Relaxed structures: Fd-3m Ti2C(100) on Fm-3m TaC(100)

1 cell of Ti2C(100) on 4 of TaC(100), with [01-1] along [011]; the film is strained by +3.5% and +3.5% in the plane and −5.2% along its normal. The learned potential PET-MAD placed the film on the substrate, for up to three pairs of terminations. DFT then relaxed up to 6 Å on each side of the interface, with the rest of the substrate held and the rest of the film rigid, and the same atoms of each slab alone.

The interface (36 C, 24 Ta and 24 Ti atoms), relaxed in r2SCAN+rVV10:
84
Lattice="6.3008 0 0 0 6.3008 0 0 0 38.4" pbc="T T F"
C 0.004 0.003 7.442
C 3.154 0.003 7.442
C 0.004 3.153 7.442
C 3.154 3.153 7.442
Ta 1.579 1.579 7.664
Ta 4.73 1.579 7.664
Ta 1.579 4.73 7.664
Ta 4.73 4.73 7.664
C 1.576 1.576 9.722
C 4.726 1.576 9.722
C 1.576 4.726 9.722
C 4.726 4.726 9.722
Ta 0 0 9.801
Ta 3.151 0 9.801
Ta 0 3.15 9.801
Ta 3.151 3.15 9.801
C 0 0 11.973
C 3.15 0 11.973
Ta 1.575 1.575 11.973
Ta 4.726 1.575 11.973
C 0 3.15 11.973
C 3.15 3.15 11.973
Ta 1.575 4.726 11.973
Ta 4.726 4.726 11.973
Ta 3.157 0.001 14.245
C 1.575 1.579 14.189
C 4.726 1.579 14.193
Ta 3.151 3.15 14.201
Ta 6.3 3.15 14.201
C 1.575 4.721 14.189
C 4.726 4.722 14.193
Ta 6.295 6.3 14.245
C 0.002 0 16.438
C 3.15 0 16.438
Ta 1.576 1.583 16.445
Ta 4.726 1.577 16.45
C 0.002 3.15 16.406
C 3.149 3.15 16.406
Ta 1.575 4.718 16.445
Ta 4.726 4.723 16.45
Ta 0.006 0 18.559
Ta 3.146 0 18.559
Ta 3.153 3.15 18.649
Ta 6.3 3.15 18.649
C 1.576 1.56 18.662
C 4.726 1.558 18.703
C 1.576 4.74 18.662
C 4.726 4.742 18.703
Ti 1.576 1.709 20.774
Ti 4.726 1.692 20.787
C 3.174 3.15 20.817
C 6.279 3.15 20.818
Ti 1.576 4.592 20.774
Ti 4.726 4.61 20.787
Ti 0.144 0 22.809
Ti 3.009 0 22.808
C 1.576 1.581 22.872
Ti 0.137 3.151 22.885
Ti 3.016 3.15 22.884
C 1.577 4.72 22.872
C 3.156 0 24.888
C 6.299 0 24.888
Ti 1.577 1.43 24.931
Ti 4.728 1.432 24.866
Ti 1.577 4.872 24.931
Ti 4.728 4.869 24.866
C 4.729 1.572 26.93
Ti 3.296 3.151 26.863
Ti 6.16 3.151 26.863
C 4.728 4.728 26.929
Ti 3.296 0.001 26.978
Ti 6.157 0 26.979
Ti 1.577 1.707 28.844
Ti 1.575 4.593 28.845
C 0.017 3.149 28.93
C 3.137 3.149 28.927
Ti 4.728 1.722 28.993
Ti 4.728 4.579 28.992
Ti 0.169 0 30.73
Ti 2.986 6.299 30.722
Ti 2.992 3.146 30.948
C 1.58 1.562 31.034
Ti 0.16 3.147 30.95
C 1.575 4.732 31.034

The strained slab of Fd-3m Ti2C(100) alone (12 C and 24 Ti atoms), relaxed in r2SCAN+rVV10:
36
Lattice="6.3008 0 0 0 6.3008 0 0 0 24" pbc="T T F"
C 3.183 3.152 6.788
C 6.279 3.152 6.788
Ti 1.581 1.735 6.899
Ti 1.581 4.57 6.899
Ti 4.732 1.754 7.039
Ti 4.731 4.55 7.039
Ti 0.154 0.002 8.887
Ti 3.008 0.002 8.887
C 1.581 1.591 8.931
C 1.581 4.713 8.931
Ti 0.129 3.152 8.95
Ti 3.033 3.152 8.95
Ti 4.732 1.425 10.934
Ti 4.731 4.879 10.933
C 0.008 0.002 10.967
C 3.153 0.002 10.967
Ti 1.581 1.436 10.998
Ti 1.581 4.868 10.998
Ti 3.3 3.152 12.936
Ti 6.164 3.152 12.936
C 4.733 1.574 13.004
C 4.732 4.73 13.003
Ti 3.3 0.002 13.052
Ti 6.161 0.002 13.052
Ti 1.581 1.709 14.917
Ti 1.579 4.594 14.919
C 0.021 3.15 15.004
C 3.141 3.15 15.001
Ti 4.732 1.723 15.067
Ti 4.732 4.58 15.066
Ti 0.173 0.001 16.804
Ti 2.99 0 16.796
Ti 0.164 3.148 17.024
Ti 2.996 3.148 17.022
C 1.584 1.563 17.107
C 1.579 4.734 17.107
